Relaxed surfaces of BeSiCu2S4 (I-42m)

Miller indices refer to the conventional cell with roughly a = 5.1 Å, c = 10.0 Å. A slab's termination, or an adsorbate's site, needn't be the most stable one. Unless it was free, the lattice is the bulk crystal's, which may come from another functional.

A (001) slab (2 Be, 4 Cu, 8 S and 2 Si atoms), relaxed in r2SCAN:
16
Lattice="5.0057 0 0 0 5.0057 0 0 0 24.7365" pbc="T T F"
Cu 0 2.503 7.948
S 3.592 1.067 8.452
S 1.414 3.939 8.452
Si 0 0 9.71
Be 2.503 2.503 9.701
S 1.232 1.279 10.949
S 3.774 3.727 10.949
Cu 2.503 0 12.323
Cu 0 2.503 12.414
S 3.735 1.224 13.787
S 1.271 3.782 13.787
Be 0 0 15.035
Si 2.503 2.503 15.027
S 1.089 1.436 16.285
S 3.917 3.57 16.285
Cu 2.503 0 16.789

A (001) slab with CO added as an adsorbate (4 Be, 1 C, 8 Cu, 1 O, 16 S and 4 Si atoms), relaxed in r2SCAN with the first 18 atoms held:
34
Lattice="5.0057 5.0057 0 -5.0057 5.0057 0 0 0 24.7365" pbc="T T F"
Cu 0 2.503 6.698
Cu 0 7.509 6.698
S -3.592 3.939 7.202
S 1.414 3.939 7.202
S -1.414 6.073 7.202
S 3.592 6.073 7.202
Si 0 0 8.46
Be -2.503 2.503 8.451
Be 2.503 2.503 8.451
Si 0 5.006 8.46
S 1.232 1.279 9.699
S -1.232 3.727 9.699
S 1.232 6.285 9.699
S -1.232 8.733 9.699
Cu -2.503 5.006 11.073
Cu 2.503 5.006 11.073
Cu 0 2.503 11.164
Cu 0 7.509 11.164
S -3.75 3.787 12.518
S -1.256 6.223 12.518
S 1.274 3.765 12.556
S 3.731 6.246 12.557
Si -2.511 2.542 13.77
Be -0.008 5.02 13.778
Si -2.497 7.468 13.769
Be 0.008 9.994 13.777
S 1.181 1.305 15.003
S -1.18 3.697 15.004
S 1.1 6.463 15.036
S -1.103 8.552 15.036
Cu 2.5 5.003 15.496
Cu -2.474 5.033 16.241
C -2.435 5.065 18.04
O -2.424 5.069 19.176

A (001) slab (4 Be, 8 Cu, 16 S and 4 Si atoms), relaxed in r2SCAN with the first 18 atoms held:
32
Lattice="5.0057 5.0057 0 -5.0057 5.0057 0 0 0 24.7365" pbc="T T F"
Cu 0 2.503 6.698
Cu 0 7.509 6.698
S -3.592 3.939 7.202
S 1.414 3.939 7.202
S -1.414 6.073 7.202
S 3.592 6.073 7.202
Si 0 0 8.46
Be -2.503 2.503 8.451
Be 2.503 2.503 8.451
Si 0 5.006 8.46
S 1.232 1.279 9.699
S -1.232 3.727 9.699
S 1.232 6.285 9.699
S -1.232 8.733 9.699
Cu -2.503 5.006 11.073
Cu 2.503 5.006 11.073
Cu 0 2.503 11.164
Cu 0 7.509 11.164
S -3.736 3.783 12.538
S 1.272 3.78 12.538
S -1.269 6.229 12.537
S 3.735 6.231 12.539
Si -2.504 2.505 13.777
Be 0.002 5.006 13.786
Be 5.004 5.006 13.786
Si -2.5 7.507 13.777
S 1.091 1.436 15.033
S -1.089 3.57 15.033
S 1.089 6.443 15.035
S -1.088 8.575 15.035
Cu -2.503 5.004 15.541
Cu 2.505 5.008 15.536

A (001) slab (4 Be, 8 Cu, 16 S and 4 Si atoms), relaxed in HSE06+D4 with the first 18 atoms held:
32
Lattice="5.0057 5.0057 0 -5.0057 5.0057 0 0 0 24.7365" pbc="T T F"
Cu 0 2.503 6.698
Cu 0 7.509 6.698
S -3.592 3.939 7.202
S 1.414 3.939 7.202
S -1.414 6.073 7.202
S 3.592 6.073 7.202
Si 0 0 8.46
Be -2.503 2.503 8.451
Be 2.503 2.503 8.451
Si 0 5.006 8.46
S 1.232 1.279 9.699
S -1.232 3.727 9.699
S 1.232 6.285 9.699
S -1.232 8.733 9.699
Cu -2.503 5.006 11.073
Cu 2.503 5.006 11.073
Cu 0 2.503 11.164
Cu 0 7.509 11.164
S -3.735 3.786 12.543
S 1.271 3.786 12.543
S -1.271 6.225 12.543
S 3.735 6.225 12.543
Be 0 0 13.766
Si -2.503 2.503 13.751
Si 2.503 2.503 13.751
Be 0 5.006 13.766
S 1.09 1.44 14.989
S -1.09 3.566 14.989
S 1.09 6.446 14.989
S -1.09 8.571 14.989
Cu -2.503 5.006 15.547
Cu 2.503 5.006 15.547

A (001) slab with CO added as an adsorbate (4 Be, 1 C, 8 Cu, 1 O, 16 S and 4 Si atoms), relaxed in HSE06+D4 with the first 18 atoms held:
34
Lattice="5.0057 5.0057 0 -5.0057 5.0057 0 0 0 24.7365" pbc="T T F"
Cu 0 2.503 6.698
Cu 0 7.509 6.698
S -3.592 3.939 7.202
S 1.414 3.939 7.202
S -1.414 6.073 7.202
S 3.592 6.073 7.202
Si 0 0 8.46
Be -2.503 2.503 8.451
Be 2.503 2.503 8.451
Si 0 5.006 8.46
S 1.232 1.279 9.699
S -1.232 3.727 9.699
S 1.232 6.285 9.699
S -1.232 8.733 9.699
Cu -2.503 5.006 11.073
Cu 2.503 5.006 11.073
Cu 0 2.503 11.164
Cu 0 7.509 11.164
S -3.748 3.79 12.527
S -1.257 6.221 12.526
S 1.274 3.772 12.562
S 3.732 6.241 12.564
Si -2.505 2.543 13.748
Si -2.501 7.47 13.746
Be -0.003 5.024 13.761
Be 0.005 9.993 13.762
S 1.168 1.317 14.963
S -1.164 3.686 14.965
S 1.102 6.47 14.994
S -1.104 8.548 14.994
Cu 2.503 5.007 15.511
Cu -2.462 5.044 16.177
C -2.389 5.113 18.01
O -2.344 5.154 19.135
